Relaxed point defects in SrZrO3 (Pnma)

Each is one defect in a periodic cell, named by the atoms that it adds and removes. Nearby atoms may have rearranged, and its site needn't be the most stable one. Unless it was free, the lattice is the bulk crystal's, which may come from another functional.

Sr in place of one Zr atom (O48Sr17Zr15, charge -2), loosely relaxed in r2SCAN:
80
Lattice="0 0 11.5887 -5.8393 -8.209 5.7944 5.8393 -8.209 5.7944" pbc="T T T"
Sr -0.2 -2.038 2.985
O 1.247 -3.785 4.131
O -1.653 -3.797 4.546
O -0.106 -6.154 5.381
Sr -2.698 -6.122 5.811
Zr 0.022 -4.105 5.793
Zr 0 -0.003 5.793
Sr 3.152 -6.186 5.854
O 0.123 -2.057 6.212
O 1.695 -7.921 7.001
O 1.678 -4.43 7.025
O -3.954 -7.725 7.093
O -1.251 -4.416 7.439
O -1.154 -7.926 7.513
O 4.53 -7.716 7.679
O -2.821 -10.266 8.231
O 3.07 -10.264 8.256
Sr -0.204 -10.243 8.73
Zr -2.899 -8.202 8.685
Zr 2.918 -8.193 8.704
Sr 0.17 -6.149 8.677
Zr -2.92 -4.107 8.691
Zr 2.918 -4.106 8.691
Sr -0.255 -2.064 8.727
O -2.947 -6.135 9.188
O 2.692 -6.134 9.171
O 1.292 -11.912 9.947
O 1.22 -8.56 9.931
O -4.602 -8.515 9.916
O 1.252 -3.749 9.925
O -1.684 -11.863 10.325
O -1.654 -3.748 10.336
O -1.669 -8.552 10.381
O 4.128 -8.537 10.417
O -0.243 -14.172 10.95
O -0.113 -6.177 11.132
Sr 2.695 -10.265 11.525
Sr -3.1 -10.235 11.549
Zr -0.019 -12.315 11.565
Zr 0.001 -8.211 11.587
Sr -2.693 -6.152 11.647
Sr 3.095 -6.192 11.627
Zr 0.018 -4.109 11.61
Sr -0.001 -0.003 11.588
O 0.114 -10.246 12.044
O 0.249 -2.252 12.23
O 1.653 -12.676 12.84
O -4.126 -7.883 12.752
O 1.669 -7.873 12.796
O 1.684 -4.561 12.853
O -1.221 -7.862 13.243
O -1.291 -4.509 13.23
O -1.251 -12.669 13.252
O 4.602 -7.909 13.257
O -2.693 -10.287 14.004
O 2.946 -10.29 13.986
Sr 0.255 -14.356 14.448
Sr 0.207 -6.178 14.445
Sr -0.169 -10.274 14.501
Zr -2.921 -8.231 14.471
Zr 2.898 -8.221 14.491
Zr -2.92 -4.105 14.484
Zr 2.92 -4.109 14.486
O -3.067 -6.157 14.915
O 2.823 -6.16 14.948
O -4.537 -8.694 15.491
O 1.25 -12.008 15.736
O 1.155 -8.498 15.664
O 3.957 -8.708 16.078
O -1.68 -11.992 16.152
O -1.695 -8.499 16.172
O -0.125 -14.366 16.962
Sr -3.149 -10.228 17.324
Zr -0.022 -12.318 17.383
Sr 2.692 -10.304 17.363
Zr 0 -8.212 17.383
O 0.101 -10.269 17.795
O 1.652 -12.627 18.629
O -1.248 -12.641 19.044
Sr 0.199 -14.389 20.196

Zr in place of one O atom (O47Sr16Zr17, charge +2, atomic moments summing to 1.6 μB), loosely relaxed in r2SCAN:
80
Lattice="0 0 11.5887 -5.8393 -8.209 5.7944 5.8393 -8.209 5.7944" pbc="T T T"
Sr -0.209 -2.128 2.866
O 1.205 -3.773 4.141
O -1.7 -3.868 4.627
O 0.068 -6.157 5.499
Sr 3.136 -6.156 5.742
Zr -0.009 -4.069 5.795
Sr -2.733 -6.157 5.862
O 0.027 -2.074 6.296
O -4.16 -7.96 6.957
O 1.799 -8.034 6.964
O 1.797 -4.279 6.965
O 4.678 -8.007 7.487
O -1.203 -7.682 7.602
O -1.204 -4.632 7.601
Sr 0.845 -6.157 8.113
O -2.737 -10.305 8.221
O 3.09 -10.293 8.313
Zr 2.883 -12.314 8.743
Zr -3.137 -8.347 8.652
Zr 3.007 -8.281 8.705
Sr -0.191 -10.196 8.772
Sr -0.19 -2.116 8.772
O 3.091 -6.157 9.011
Zr -1.475 -6.158 9.3
O 1.233 -11.946 9.939
O -4.66 -8.629 9.944
O 1.296 -8.444 9.925
O 1.296 -3.87 9.927
O -1.709 -12.033 10.341
O -1.731 -8.3 10.298
O -1.732 -4.016 10.298
O 4.171 -8.545 10.378
O -0.176 -6.157 11.089
O -0.146 -14.366 11.181
Sr 2.696 -10.23 11.519
Zr -0.034 -12.302 11.56
Sr -3.099 -10.26 11.596
Zr -0.035 -8.182 11.583
Zr 5.794 -8.228 11.634
Sr 3.069 -6.156 11.6
Zr -0.036 -4.133 11.583
O 0.011 -10.219 11.905
Sr -2.948 -6.156 11.922
O 0.008 -2.094 11.902
O 1.677 -12.568 12.755
O 1.601 -7.88 12.841
O 1.599 -4.431 12.842
O -4.233 -7.988 12.894
O 4.518 -7.827 13.222
O -1.291 -4.436 13.25
O -1.163 -12.514 13.28
O -1.29 -7.878 13.25
O 3.106 -10.218 14.015
O -2.752 -10.23 14.108
Zr 2.701 -12.175 14.447
Sr 0.013 -14.364 14.497
Zr -2.833 -12.241 14.5
Sr -0.212 -10.186 14.456
Zr -2.956 -8.207 14.537
Zr 2.89 -8.189 14.476
Sr 0.141 -6.157 14.507
Zr 2.889 -4.125 14.476
O -3.084 -6.157 14.881
O 2.764 -6.157 14.908
O 1.178 -11.892 15.738
O -4.607 -8.574 15.732
O 1.205 -8.542 15.728
O 4.129 -8.489 16.136
O -1.666 -11.977 16.171
O -1.7 -8.447 16.216
O -0.036 -14.366 17.011
Sr -3.144 -10.292 17.314
Zr -0.046 -12.294 17.429
Sr 2.741 -10.263 17.39
Zr -0.008 -8.245 17.383
Zr 5.805 -8.22 17.354
O 0.028 -10.24 17.885
O 1.605 -12.535 18.689
O -1.323 -12.697 19.015
Sr 0.107 -14.366 20.258

Zr in place of one O atom (O47Sr16Zr17, charge +4), loosely relaxed in r2SCAN:
80
Lattice="0 0 11.5887 -5.8393 -8.209 5.7944 5.8393 -8.209 5.7944" pbc="T T T"
Sr -0.222 -2.119 2.838
O 1.193 -3.757 4.124
O -1.703 -3.913 4.645
O 0.077 -6.157 5.554
Sr 3.172 -6.158 5.745
Zr 0.029 -4.056 5.739
Sr -2.746 -6.157 5.855
O -0.031 -2.084 6.283
O 1.781 -8.075 6.964
O -4.173 -7.972 7
O 1.781 -4.24 6.965
O 4.672 -8.032 7.48
O -1.29 -7.565 7.73
O -1.289 -4.746 7.729
Sr 0.918 -6.159 8.046
O -2.715 -10.3 8.234
O 3.095 -10.301 8.344
Zr 2.894 -12.326 8.747
Sr -0.107 -10.248 8.749
Zr -3.147 -8.419 8.652
Zr 3.009 -8.29 8.714
Sr -0.108 -2.067 8.749
O 3.106 -6.157 8.97
Zr -1.394 -6.156 9.33
O -4.643 -8.641 9.949
O 1.287 -8.461 9.913
O 1.288 -3.853 9.914
O 1.256 -11.964 9.967
O -1.715 -12.068 10.336
O -1.808 -8.068 10.312
O -1.805 -4.241 10.311
O 4.173 -8.514 10.378
O -0.065 -6.156 10.968
O -0.129 -14.365 11.209
Sr 2.726 -10.232 11.497
Zr -0.036 -12.303 11.557
Sr -3.057 -10.254 11.629
Zr -0.011 -8.17 11.596
Zr 5.79 -8.23 11.638
Sr 3.057 -6.157 11.569
Zr -0.01 -4.143 11.598
O -0.069 -10.196 11.838
O -0.066 -2.116 11.84
Sr -3.022 -6.158 11.925
O 1.666 -12.55 12.795
O 1.59 -7.89 12.84
O 1.591 -4.423 12.84
O -4.249 -8.03 12.912
O -1.293 -7.859 13.228
O 4.505 -7.814 13.217
O -1.293 -4.455 13.228
O -1.167 -12.49 13.275
O 3.127 -10.223 14.026
O -2.745 -10.222 14.138
Zr 2.689 -12.103 14.447
Sr -0.224 -10.194 14.426
Sr -0.009 -14.366 14.488
Zr -2.829 -12.233 14.508
Zr -2.945 -8.197 14.541
Zr 2.906 -8.163 14.474
Sr 0.119 -6.157 14.516
Zr 2.906 -4.152 14.475
O -3.095 -6.157 14.843
O 2.724 -6.157 14.918
O 1.197 -11.877 15.745
O 1.192 -8.556 15.712
O -4.584 -8.559 15.76
O 4.123 -8.455 16.13
O -1.665 -12.009 16.172
O -1.704 -8.401 16.234
O 0.033 -14.365 17.019
Sr -3.114 -10.291 17.291
Zr 0.029 -8.258 17.328
Zr -0.049 -12.292 17.432
Sr 2.782 -10.269 17.424
Zr 5.803 -8.219 17.351
O -0.032 -10.23 17.873
O 1.59 -12.494 18.707
O -1.334 -12.709 19.011
Sr 0.112 -14.366 20.271

Zr in place of one O atom (O47Sr16Zr17, charge +6), loosely relaxed in r2SCAN:
80
Lattice="0 0 11.5887 -5.8393 -8.209 5.7944 5.8393 -8.209 5.7944" pbc="T T T"
Sr -0.225 -2.049 2.837
Zr -2.919 -4.11 2.986
O 1.206 -3.738 4.049
O -1.717 -3.992 4.663
O 0.049 -6.157 5.55
Zr 0.08 -4.026 5.637
Sr 3.216 -6.157 5.774
Sr -2.729 -6.157 5.862
O -0.194 -2.082 6.167
O 1.717 -8.132 6.949
O 1.718 -4.183 6.949
O -4.227 -7.874 7.151
O 4.58 -8.029 7.424
O -1.387 -7.515 7.882
Sr 0.799 -6.157 7.906
O -1.387 -4.796 7.883
O -2.648 -10.328 8.189
O 3.111 -10.291 8.417
Sr 0.026 -10.379 8.637
Zr -3.083 -8.509 8.635
Sr 0.026 -1.936 8.636
Zr 2.942 -8.269 8.706
O 2.977 -6.157 8.881
Zr -1.312 -6.156 9.539
O 1.216 -8.535 9.895
O 1.216 -3.779 9.896
O -4.585 -8.697 9.964
O 1.327 -11.97 10.061
O -1.658 -12.089 10.297
O 4.173 -8.352 10.336
O -2.031 -7.799 10.446
O -2.033 -4.515 10.446
O 0.177 -6.157 10.804
O -0.105 -14.366 11.237
Sr 2.851 -10.197 11.45
Sr 3.052 -6.156 11.527
Zr -0.013 -12.311 11.573
Zr 0.039 -8.206 11.636
Zr 5.826 -8.216 11.59
Zr 0.039 -4.107 11.636
Sr -2.98 -10.25 11.676
O -0.12 -10.193 11.867
O -0.122 -2.12 11.866
Sr -3.115 -6.157 12.142
O 1.601 -7.884 12.815
O 1.602 -4.425 12.814
O 1.611 -12.653 12.949
O -4.304 -8.184 12.98
O -1.26 -12.494 13.218
O -1.285 -7.85 13.223
O 4.504 -7.777 13.167
O -1.284 -4.465 13.223
O 3.191 -10.194 13.98
O -2.729 -10.232 14.211
Sr -0.128 -14.365 14.444
Zr 2.755 -12.013 14.429
Sr -0.226 -10.264 14.426
Zr -2.897 -12.253 14.501
Zr 2.958 -8.136 14.46
Sr 0.141 -6.157 14.51
Zr 2.958 -4.178 14.46
Zr -2.919 -8.203 14.574
O -3.165 -6.157 14.755
O 2.727 -6.157 14.933
O 1.206 -8.575 15.638
O 1.254 -11.823 15.76
O -4.515 -8.553 15.852
O -1.665 -12.169 16.129
O 4.18 -8.434 16.092
O -1.718 -8.32 16.252
O 0.253 -14.366 16.991
Sr -2.988 -10.325 17.246
Zr 0.079 -8.288 17.227
Zr -0.014 -12.306 17.385
Zr 5.826 -8.211 17.367
Sr 2.86 -10.273 17.47
O -0.197 -10.231 17.757
O 1.533 -12.339 18.777
O -1.337 -12.747 18.96
Sr 0.078 -14.366 20.304

Zr in place of one O atom (O47Sr16Zr17, charge -2), loosely relaxed in r2SCAN:
80
Lattice="0 0 11.5887 -5.8393 -8.209 5.7944 5.8393 -8.209 5.7944" pbc="T T T"
Zr -2.914 -4.096 2.909
Sr -0.166 -2.123 2.947
O 1.289 -3.836 4.165
O -1.637 -3.738 4.54
O -0.126 -6.164 5.365
Zr 0.012 -8.218 5.834
Sr 3.035 -6.162 5.786
Zr -0.011 -4.124 5.836
Sr -2.729 -6.123 5.9
Zr 0.035 -0.07 5.881
O 0.177 -2.094 6.301
O -4.162 -7.903 7.045
O 1.683 -7.862 7.063
O 1.55 -4.508 7.11
O 4.575 -7.886 7.443
O -1.309 -4.462 7.394
O -1.208 -7.92 7.48
O -2.816 -10.265 8.178
O 3.048 -10.244 8.29
Sr 0.146 -6.103 8.639
Sr -0.146 -10.301 8.715
Zr -2.855 -8.25 8.697
Zr 2.92 -8.186 8.712
Sr -0.202 -2.091 8.768
O -2.9 -6.226 9.079
O 2.755 -6.176 9.187
O 1.297 -11.962 9.925
O 1.259 -8.534 9.936
O -4.542 -8.636 9.975
O 1.241 -3.746 9.969
O -1.598 -11.919 10.197
O -1.669 -8.573 10.367
O 4.228 -8.508 10.354
O -1.702 -3.772 10.39
O -0.111 -14.375 11.087
O -0.137 -6.14 11.126
Zr 0.004 -8.175 11.549
Zr 0.008 -16.386 11.597
Zr -0.017 -12.329 11.564
Sr -3.019 -10.352 11.597
Sr 2.711 -10.299 11.575
Sr -2.737 -6.121 11.61
Zr -0.003 -4.089 11.586
Sr 3.168 -6.127 11.664
O 0.068 -10.216 11.938
O 0.098 -2.04 12.033
O 1.685 -12.553 12.784
O -4.111 -7.892 12.836
O 1.64 -4.447 12.827
O -1.6 -12.582 12.881
O 1.658 -7.931 12.855
O 4.651 -7.957 13.318
O -1.24 -7.802 13.258
O -1.225 -4.419 13.272
O -2.802 -10.225 14.109
O 3.118 -10.228 14.052
Sr -0.163 -9.754 14.388
Zr -2.888 -12.334 14.485
Zr 0.03 -12.328 14.504
Zr -2.946 -8.174 14.508
Zr 2.973 -8.222 14.501
Sr 0.237 -6.089 14.477
Zr 2.827 -12.301 14.551
Sr 0.298 -14.85 14.752
O 2.884 -6.151 14.857
O -3.053 -6.138 14.969
O -4.584 -8.545 15.739
O 1.309 -8.39 15.778
O -1.677 -12.042 16.18
O -1.651 -8.499 16.161
O 4.176 -8.53 16.174
O -0.084 -14.458 17.194
Zr 0.079 -12.317 17.31
Sr -3.094 -10.282 17.288
Sr 2.758 -10.217 17.388
O 0.171 -10.227 17.849
O 1.71 -12.61 18.635
O -1.287 -12.633 18.998
Sr 0.164 -14.3 20.17
Zr -2.876 -12.296 20.236

Zr in place of one O atom (O47Sr16Zr17, charge -4), loosely relaxed in r2SCAN:
80
Lattice="0 0 11.5887 -5.8393 -8.209 5.7944 5.8393 -8.209 5.7944" pbc="T T T"
Sr -0.181 -2.178 2.94
O 1.309 -3.737 4.183
O -1.543 -3.651 4.455
O -0.141 -6.12 5.384
Zr 0.053 -8.186 5.829
Sr -2.66 -6.288 5.924
Sr 3.196 -6.01 5.918
Zr -0.017 -4.065 5.854
O 0.054 -1.982 6.275
O -4.082 -8.173 6.945
O 1.695 -7.751 7.023
O 1.659 -4.335 7.028
O 4.492 -7.967 7.284
O -1.142 -7.885 7.486
O -1.156 -4.359 7.498
O -2.615 -10.352 8.177
O 2.95 -10.227 8.304
Sr 0.188 -6.061 8.637
Zr -2.865 -12.348 8.744
Zr 2.893 -12.295 8.749
Zr -2.761 -8.329 8.695
Zr 2.934 -8.132 8.662
Sr -0.361 -2.164 8.727
O -2.945 -6.269 8.904
Sr -0.087 -10.28 8.955
O 2.777 -6.098 9.087
O 1.226 -12.064 9.867
O 1.341 -8.434 9.982
O 1.128 -3.714 9.967
O -4.377 -8.719 10.093
O 4.358 -8.456 10.186
O -1.619 -12.071 10.355
O -1.588 -8.623 10.359
O -1.805 -3.822 10.366
O -0.195 -6.137 11.096
O 0.008 -14.4 11.273
Sr 2.863 -10.154 11.524
Sr -2.884 -6.015 11.453
Zr 0.018 -0.029 11.505
Sr -3.012 -10.398 11.599
Zr -5.757 -8.149 11.639
Zr 0.015 -8.146 11.588
Sr 3.117 -6.088 11.618
Zr -0.109 -4.111 11.564
Zr 0.246 -12.346 11.879
O 0.196 -10.207 11.898
O -0.019 -2.07 12.009
O 2.256 -12.376 12.284
O 1.632 -7.775 12.87
O -4.179 -7.701 12.887
O 1.575 -4.416 12.891
O -1.423 -12.47 13.153
O -1.246 -7.816 13.246
O 4.542 -7.812 13.166
O -1.283 -4.418 13.266
O 2.912 -10.186 14.062
O -2.825 -10.149 14.098
Zr 2.573 -12.348 14.324
Sr -0.115 -9.878 14.356
Sr 0.431 -15.273 14.472
Zr 2.925 -8.162 14.481
Zr -2.911 -8.139 14.491
Sr 0.178 -6.053 14.483
Zr -2.959 -12.182 14.571
Zr -0.281 -12.773 14.976
O 2.748 -6.162 15.032
O -2.978 -6.124 15.05
O -4.617 -8.545 15.653
O 1.298 -8.467 15.781
O 4.231 -8.546 16.04
O -1.657 -8.496 16.198
O -1.926 -12.147 16.498
O 0.008 -14.31 16.744
Sr -3.221 -10.27 17.335
Sr 2.811 -10.223 17.357
Zr -0.043 -12.144 17.622
O 0.24 -10.181 18.008
O 1.699 -12.661 18.656
O -1.305 -12.915 19.112
Sr 0.227 -14.32 20.381

Zr in place of one O atom (O47Sr16Zr17, charge +3, atomic moments summing to 0.8 μB), loosely relaxed in r2SCAN:
80
Lattice="0 0 11.5887 -5.8393 -8.209 5.7944 5.8393 -8.209 5.7944" pbc="T T T"
Sr -0.214 -2.156 2.856
O 1.214 -3.77 4.157
O -1.685 -3.883 4.621
O 0.072 -6.156 5.511
Sr -2.755 -6.159 5.829
Sr 3.131 -6.156 5.752
Zr 0.004 -4.082 5.8
O 0.021 -2.084 6.309
O -4.168 -7.954 6.981
O 1.783 -8.018 6.993
O 1.788 -4.293 6.991
O 4.678 -8.026 7.483
O -1.257 -7.598 7.632
O -1.244 -4.697 7.629
O -2.724 -10.31 8.207
Sr 0.902 -6.151 8.217
O 3.095 -10.298 8.32
Zr 2.891 -12.32 8.74
Zr -3.164 -8.409 8.663
Zr 3.027 -8.291 8.712
Sr -0.163 -10.219 8.78
Sr -0.165 -2.098 8.778
O 3.137 -6.156 9.016
Zr -1.503 -6.16 9.233
O 1.248 -11.964 9.95
O -4.669 -8.644 9.941
O 1.303 -8.44 9.921
O 1.303 -3.877 9.92
O -1.704 -12.036 10.335
O -1.762 -8.254 10.289
O -1.77 -4.075 10.293
O 4.174 -8.548 10.387
O -0.178 -6.158 10.957
O -0.143 -14.366 11.195
Sr 2.704 -10.237 11.505
Zr -0.033 -12.302 11.561
Sr -3.094 -10.269 11.613
Zr -0.032 -8.167 11.569
Zr 5.791 -8.235 11.645
Sr 3.085 -6.156 11.598
Zr -0.033 -4.15 11.568
O 0.004 -10.204 11.873
Sr -2.968 -6.155 11.916
O -0.005 -2.112 11.865
O 1.67 -12.582 12.78
O 1.583 -7.866 12.845
O 1.582 -4.444 12.845
O -4.228 -7.996 12.89
O -1.294 -7.858 13.224
O 4.514 -7.82 13.224
O -1.295 -4.456 13.224
O -1.159 -12.496 13.278
O 3.116 -10.213 14.002
O -2.745 -10.224 14.115
Sr -0.214 -10.159 14.446
Sr 0.001 -14.366 14.49
Zr -2.81 -12.23 14.506
Zr 2.677 -12.117 14.457
Zr -2.948 -8.202 14.533
Zr 2.891 -8.174 14.476
Sr 0.127 -6.156 14.513
Zr 2.89 -4.14 14.478
O -3.083 -6.156 14.852
O 2.758 -6.157 14.915
O 1.172 -11.875 15.737
O -4.594 -8.558 15.74
O 1.211 -8.541 15.745
O 4.13 -8.486 16.13
O -1.664 -11.971 16.181
O -1.688 -8.427 16.213
O -0.008 -14.365 17.016
Sr -3.138 -10.284 17.3
Zr -0.049 -12.285 17.44
Sr 2.749 -10.257 17.408
Zr 0.008 -8.23 17.384
Zr 5.804 -8.222 17.353
O 0.019 -10.227 17.9
O 1.609 -12.526 18.687
O -1.327 -12.704 19.016
Sr 0.108 -14.365 20.267

Zr in place of one O atom (O47Sr16Zr17, charge +1, atomic moments summing to 0.7 μB), loosely relaxed in r2SCAN:
80
Lattice="0 0 11.5887 -5.8393 -8.209 5.7944 5.8393 -8.209 5.7944" pbc="T T T"
Sr -0.188 -2.13 2.85
O 1.209 -3.768 4.145
O -1.702 -3.855 4.626
O 0.052 -6.157 5.467
Sr 3.126 -6.156 5.724
Zr -0.013 -4.078 5.801
Sr -2.723 -6.158 5.86
O 0.04 -2.076 6.294
O -4.148 -7.96 6.929
O 1.803 -8.012 6.963
O 1.804 -4.3 6.962
O 4.685 -7.997 7.494
O -1.188 -7.686 7.585
O -1.186 -4.625 7.585
O -2.727 -10.3 8.242
Sr 0.83 -6.153 8.165
O 3.095 -10.285 8.302
Zr 2.89 -12.307 8.741
Zr -3.14 -8.3 8.663
Zr 3.011 -8.278 8.702
Sr -0.219 -10.2 8.769
Sr -0.217 -2.112 8.768
O 3.091 -6.156 9.035
Zr -1.466 -6.162 9.322
O 1.224 -11.949 9.922
O -4.689 -8.598 9.937
O 1.295 -8.455 9.913
O 1.294 -3.86 9.913
O -1.726 -8.38 10.306
O -1.735 -3.948 10.309
O -1.711 -12.041 10.351
O 4.156 -8.545 10.39
O -0.149 -14.365 11.174
O -0.166 -6.158 11.209
Sr 2.683 -10.232 11.545
Zr -0.051 -8.189 11.541
Zr -0.053 -4.128 11.539
Zr -0.026 -12.303 11.561
Sr -3.104 -10.262 11.581
Zr 5.79 -8.231 11.635
Sr 3.06 -6.157 11.622
O 0.037 -10.24 11.922
Sr -2.944 -6.154 11.93
O 0.029 -2.075 11.913
O 1.689 -12.576 12.729
O 1.616 -7.919 12.833
O 1.612 -4.392 12.833
O -4.231 -7.986 12.887
O 4.528 -7.836 13.233
O -1.294 -4.413 13.249
O -1.155 -12.523 13.288
O -1.292 -7.902 13.25
O 3.115 -10.224 14.034
O -2.748 -10.237 14.096
Sr -0.193 -10.183 14.444
Sr 0.009 -14.364 14.517
Zr -2.828 -12.243 14.496
Zr 2.699 -12.221 14.456
Zr -2.95 -8.215 14.534
Zr 2.883 -8.204 14.471
Sr 0.145 -6.157 14.455
Zr 2.883 -4.109 14.47
O -3.073 -6.156 14.87
O 2.757 -6.157 14.885
O 1.151 -11.923 15.73
O -4.618 -8.569 15.712
O 1.209 -8.545 15.734
O 4.125 -8.483 16.146
O -1.682 -11.972 16.182
O -1.703 -8.458 16.216
O -0.059 -14.365 17.027
Sr -3.159 -10.288 17.342
Zr -0.05 -12.289 17.429
Sr 2.737 -10.262 17.377
Zr -0.012 -8.235 17.389
Zr 5.812 -8.219 17.354
O 0.04 -10.236 17.884
O 1.606 -12.535 18.684
O -1.314 -12.69 19.024
Sr 0.111 -14.366 20.259

Zr in place of one O atom (O47Sr16Zr17, charge +5, atomic moments summing to 0.5 μB), loosely relaxed in r2SCAN:
80
Lattice="0 0 11.5887 -5.8393 -8.209 5.7944 5.8393 -8.209 5.7944" pbc="T T T"
Sr -0.223 -2.094 2.838
O 1.198 -3.755 4.098
O -1.704 -3.935 4.65
O 0.038 -6.157 5.566
Zr 0.056 -4.049 5.701
Sr -2.736 -6.157 5.845
Sr 3.187 -6.157 5.77
O -0.074 -2.086 6.239
O 1.758 -8.073 6.96
O 1.758 -4.241 6.961
O -4.189 -7.927 7.06
O 4.64 -8.03 7.463
O -1.344 -7.542 7.805
O -1.344 -4.77 7.804
Sr 0.854 -6.157 8.032
O -2.697 -10.318 8.209
O 3.098 -10.296 8.362
Zr -3.111 -8.475 8.634
Sr -0.04 -10.328 8.701
Zr 2.986 -8.279 8.71
Sr -0.041 -1.988 8.7
Zr 2.912 -12.32 8.761
O 3.056 -6.157 8.946
Zr -1.411 -6.156 9.428
O -4.621 -8.643 9.942
O 1.257 -8.502 9.897
O 1.257 -3.812 9.899
O 1.293 -11.98 10.01
O -1.69 -12.071 10.316
O 4.167 -8.46 10.366
O -1.901 -7.967 10.383
O -1.9 -4.344 10.383
O 0.036 -6.157 10.857
O -0.124 -14.366 11.22
Sr 2.76 -10.219 11.472
Zr -0.029 -12.309 11.566
Sr -3.031 -10.251 11.644
Zr 0.006 -8.184 11.602
Zr 5.806 -8.225 11.614
Sr 3.063 -6.157 11.552
Zr 0.006 -4.129 11.603
O -0.08 -10.195 11.847
O -0.078 -2.119 11.847
Sr -3.061 -6.157 12.041
O 1.589 -7.879 12.825
O 1.589 -4.433 12.826
O 1.65 -12.596 12.856
O -4.275 -8.095 12.947
O -1.287 -7.851 13.222
O 4.504 -7.802 13.197
O -1.287 -4.463 13.222
O -1.199 -12.493 13.257
O 3.144 -10.205 14.001
O -2.742 -10.228 14.156
Zr 2.727 -12.047 14.429
Sr -0.224 -10.22 14.426
Sr -0.039 -14.365 14.468
Zr -2.854 -12.244 14.505
Zr 2.925 -8.142 14.467
Sr 0.124 -6.157 14.514
Zr 2.925 -4.172 14.467
Zr -2.928 -8.203 14.555
O -3.109 -6.157 14.789
O 2.722 -6.157 14.933
O 1.218 -11.876 15.738
O 1.198 -8.559 15.686
O -4.547 -8.544 15.803
O 4.148 -8.451 16.111
O -1.672 -12.063 16.16
O -1.705 -8.378 16.24
O 0.121 -14.365 17.011
Sr -3.08 -10.305 17.267
Zr 0.056 -8.266 17.29
Zr -0.034 -12.297 17.408
Sr 2.808 -10.272 17.438
Zr 5.811 -8.214 17.36
O -0.075 -10.228 17.829
O 1.563 -12.428 18.742
O -1.336 -12.722 18.991
Sr 0.105 -14.366 20.283

Zr in place of one O atom (O47Sr16Zr17, charge -1, atomic moments summing to 2 μB), loosely relaxed in r2SCAN:
80
Lattice="0 0 11.5887 -5.8393 -8.209 5.7944 5.8393 -8.209 5.7944" pbc="T T T"
Zr -2.916 -4.098 2.913
Sr -0.159 -2.147 2.944
O 1.299 -3.845 4.165
O -1.627 -3.711 4.522
O -0.162 -6.156 5.352
Zr -5.817 -8.195 5.79
Sr 3.008 -6.198 5.82
Zr -0.015 -4.121 5.819
Zr 0.002 -8.186 5.853
Sr -2.778 -6.12 5.903
O 0.16 -2.099 6.323
O -4.204 -7.91 7.098
O 1.507 -4.547 7.114
O 1.596 -7.852 7.155
O 4.491 -7.923 7.353
O -1.359 -4.461 7.364
O -1.249 -7.882 7.454
O -2.794 -10.265 8.137
O 3.017 -10.25 8.275
Sr 0.129 -6.099 8.643
Sr -0.098 -10.277 8.709
Zr -2.848 -8.267 8.703
Zr 2.909 -8.206 8.719
Zr 2.89 -4.109 8.672
Sr -0.174 -2.072 8.787
O -2.924 -6.226 9.109
O 2.795 -6.178 9.16
O 1.313 -11.943 9.944
O -4.461 -8.684 10.036
O 1.332 -8.563 10.023
O 1.222 -3.767 9.968
O -1.559 -11.872 10.151
O -1.598 -8.607 10.312
O 4.315 -8.504 10.28
O -1.707 -3.788 10.386
O -0.097 -14.374 11.096
O -0.13 -6.15 11.124
Zr -0.03 -12.329 11.526
Zr 0 -8.177 11.55
Sr -2.969 -10.346 11.607
Sr 2.719 -10.312 11.599
Sr -2.763 -6.12 11.622
Sr 3.167 -6.126 11.638
Zr -0.001 -4.099 11.596
Zr -5.772 -8.293 11.684
O 0.061 -10.221 12.001
O 0.104 -2.055 12.029
O 1.637 -12.537 12.822
O 1.629 -4.466 12.841
O -1.632 -12.548 12.865
O -4.148 -7.86 12.879
O 1.602 -7.909 12.948
O -1.294 -7.796 13.21
O 4.621 -7.955 13.263
O -1.235 -4.419 13.268
O -2.9 -10.228 14.12
O 3.012 -10.233 14.115
Zr -0.038 -12.299 14.436
Sr 0.024 -9.531 14.425
Zr 2.874 -12.323 14.545
Zr -2.933 -8.173 14.509
Zr 3.012 -8.177 14.516
Sr 0.235 -6.062 14.468
Sr 0.191 -15.04 14.712
O 2.952 -6.131 14.884
O -3.061 -6.133 14.977
O -4.538 -8.544 15.779
O 1.444 -8.316 15.923
O -1.665 -12.094 16.119
O 4.264 -8.575 16.107
O -1.599 -8.507 16.114
O -0.042 -14.452 17.142
Zr 0.065 -12.309 17.338
Sr -3.057 -10.298 17.254
Sr 2.794 -10.2 17.381
O 0.144 -10.24 17.808
O 1.679 -12.607 18.653
O -1.315 -12.664 18.944
Sr 0.159 -14.305 20.171
Zr -2.866 -12.282 20.229
